Relaxed structures: I4/mcm W2B(001) on P-6m2 WC(10-10)

1 cell of W2B(001) on 4 of WC(10-10), with [100] along [0001]; the film is strained by +4.8% and +2.2% in the plane and −2.3% along its normal. The learned potential PET-MAD placed the film on the substrate, for up to three pairs of terminations. DFT then relaxed up to 6 Å on each side of the interface, with the rest of the substrate held and the rest of the film rigid, and the same atoms of each slab alone.

The interface (10 B, 20 C and 40 W atoms), relaxed in r2SCAN+rVV10:
70
Lattice="5.6658 0 0 0 5.8098 0 0 0 35.84" pbc="T T F"
W 2.83 0 6.684
W 5.663 0 6.684
W 2.83 2.905 6.684
W 5.663 2.905 6.684
C 1.413 1.452 7.41
C 4.246 1.452 7.41
C 1.413 4.357 7.41
C 4.246 4.357 7.41
W 2.831 1.453 9.115
W 5.664 1.453 9.115
W 2.831 4.357 9.115
W 5.664 4.357 9.115
C 1.411 0 9.97
C 4.244 0 9.97
C 1.411 2.905 9.97
C 4.244 2.905 9.97
W 0 0 11.645
W 2.833 0 11.645
W 0 2.905 11.645
W 2.833 2.905 11.645
C 1.416 1.453 12.483
C 4.249 1.453 12.483
C 1.416 4.357 12.483
C 4.249 4.357 12.483
W 2.833 1.45 14.158
W 0 1.455 14.158
W 0 4.36 14.158
W 2.833 4.355 14.158
C 1.417 0 15.002
C 4.249 0 15
C 1.416 2.905 15
C 4.249 2.905 15.003
W 5.665 0.02 16.67
W 0.001 2.925 16.671
W 2.832 2.885 16.671
W 2.834 5.79 16.67
C 1.514 1.412 17.534
C 4.346 1.491 17.534
C 4.153 4.319 17.535
C 1.319 4.398 17.534
W 3.118 1.159 19.205
W 0.289 1.747 19.208
W 2.544 4.062 19.209
W 5.381 4.652 19.204
B 4.25 2.905 20.424
B 1.417 0 20.49
W 5.159 0.98 21.574
W 2.353 1.952 21.572
W 0.479 3.858 21.571
W 3.34 4.83 21.574
B 1.417 0 22.602
B 4.249 2.905 22.764
W 3.272 0.974 23.879
W 0.475 1.899 23.88
W 2.357 3.911 23.879
W 5.228 4.836 23.879
B 4.25 2.906 24.942
B 1.418 0.001 25.084
W 5.198 0.999 26.206
W 2.382 1.924 26.204
W 0.45 3.89 26.206
W 3.299 4.809 26.204
B 1.416 0 27.25
B 4.25 2.903 27.295
W 3.273 1.011 28.49
W 0.437 1.893 28.492
W 2.396 3.915 28.489
W 5.232 4.797 28.492
B 1.417 0 29.133
B 4.249 2.902 29.156

The strained slab of I4/mcm W2B(001) alone (10 B and 20 W atoms), relaxed in r2SCAN+rVV10:
30
Lattice="5.6658 0 0 0 5.8098 0 0 0 23.04" pbc="T T F"
W 3.169 0.91 6.622
W 0.52 1.812 6.624
W 2.317 4 6.626
W 5.339 4.9 6.62
B 4.253 2.906 7.329
B 1.419 0.001 7.867
W 5.189 1.055 8.839
W 2.437 1.933 8.834
W 0.403 3.88 8.835
W 3.316 4.76 8.839
B 1.42 0.002 9.908
B 4.252 2.907 10.146
W 3.279 0.962 11.175
W 0.492 1.9 11.174
W 2.346 3.913 11.174
W 5.226 4.852 11.174
B 4.252 2.907 12.223
B 1.421 0.002 12.364
W 5.2 1 13.486
W 2.385 1.925 13.485
W 0.453 3.891 13.486
W 3.302 4.811 13.485
B 1.419 0.002 14.531
B 4.253 2.904 14.575
W 3.276 1.012 15.77
W 0.44 1.895 15.772
W 2.399 3.917 15.769
W 5.235 4.798 15.772
B 1.419 0.002 16.413
B 4.252 2.904 16.436

The interface (10 B, 20 C and 40 W atoms), relaxed in r2SCAN+rVV10:
70
Lattice="5.6658 0 0 0 5.8098 0 0 0 35.84" pbc="T T F"
W 2.83 0 6.641
W 5.663 0 6.641
W 2.83 2.905 6.641
W 5.663 2.905 6.641
C 1.413 1.452 7.367
C 4.246 1.452 7.367
C 1.413 4.357 7.367
C 4.246 4.357 7.367
W 2.831 1.453 9.072
W 5.664 1.453 9.072
W 2.831 4.357 9.072
W 5.664 4.357 9.072
C 1.411 0 9.928
C 4.244 0 9.928
C 1.411 2.905 9.928
C 4.244 2.905 9.928
W 0 0 11.602
W 2.833 0 11.602
W 0 2.905 11.602
W 2.833 2.905 11.602
C 1.416 1.453 12.441
C 4.249 1.453 12.441
C 1.416 4.357 12.441
C 4.249 4.357 12.441
W 0.003 1.455 14.117
W 2.833 1.457 14.125
W 0.002 4.36 14.107
W 2.832 4.362 14.118
C 4.244 2.91 14.942
C 4.256 5.806 14.939
C 1.426 0.003 14.956
C 1.411 2.915 14.96
W 2.834 2.914 16.635
W 5.656 2.939 16.6
W 2.848 5.796 16.643
W 5.66 5.783 16.592
C 4.261 1.44 17.407
C 4.233 4.335 17.402
C 1.382 1.499 17.51
C 1.448 4.405 17.514
B 5.584 1.31 18.441
W 1.742 0.112 19.232
W 1.137 3.086 19.217
W 3.749 2.271 19.345
W 4.611 5.134 19.279
B 5.645 1.263 20.351
B 2.807 4.183 20.523
W 3.762 0.328 21.592
W 1.85 2.237 21.611
W 4.734 3.203 21.571
W 0.896 5.201 21.607
B 2.817 4.183 22.645
B 5.632 1.286 22.858
W 1.871 0.272 23.907
W 3.734 2.296 23.905
W 0.954 3.229 23.904
W 4.667 5.158 23.907
B 5.64 1.285 24.978
B 2.809 4.189 25.055
W 3.772 0.28 26.241
W 1.841 2.292 26.244
W 4.666 3.193 26.249
W 0.943 5.184 26.25
B 5.638 1.284 27.326
B 2.807 4.189 27.525
W 1.806 0.319 28.481
W 3.805 2.245 28.481
W 0.934 3.13 28.49
W 4.688 5.243 28.484
B 5.638 1.281 29.209

The strained slab of I4/mcm W2B(001) alone (10 B and 20 W atoms), relaxed in r2SCAN+rVV10:
30
Lattice="5.6658 0 0 0 5.8098 0 0 0 24" pbc="T T F"
B 5.657 1.295 6.682
W 1.839 0.337 7.438
W 3.809 2.254 7.438
W 0.955 3.144 7.427
W 4.693 5.257 7.429
B 2.824 4.2 8.439
B 5.656 1.296 8.563
W 3.792 0.292 9.674
W 1.855 2.298 9.672
W 4.687 3.187 9.668
W 0.961 5.213 9.666
B 2.826 4.201 10.832
B 5.656 1.296 10.925
W 1.888 0.281 11.996
W 3.751 2.305 11.995
W 0.971 3.239 11.994
W 4.684 5.167 11.997
B 5.657 1.294 13.068
B 2.825 4.198 13.145
W 3.788 0.288 14.331
W 1.858 2.301 14.333
W 4.683 3.202 14.338
W 0.96 5.192 14.339
B 5.655 1.293 15.415
B 2.823 4.198 15.614
W 1.823 0.328 16.57
W 3.822 2.254 16.57
W 0.951 3.139 16.579
W 4.705 5.252 16.573
B 5.655 1.29 17.298
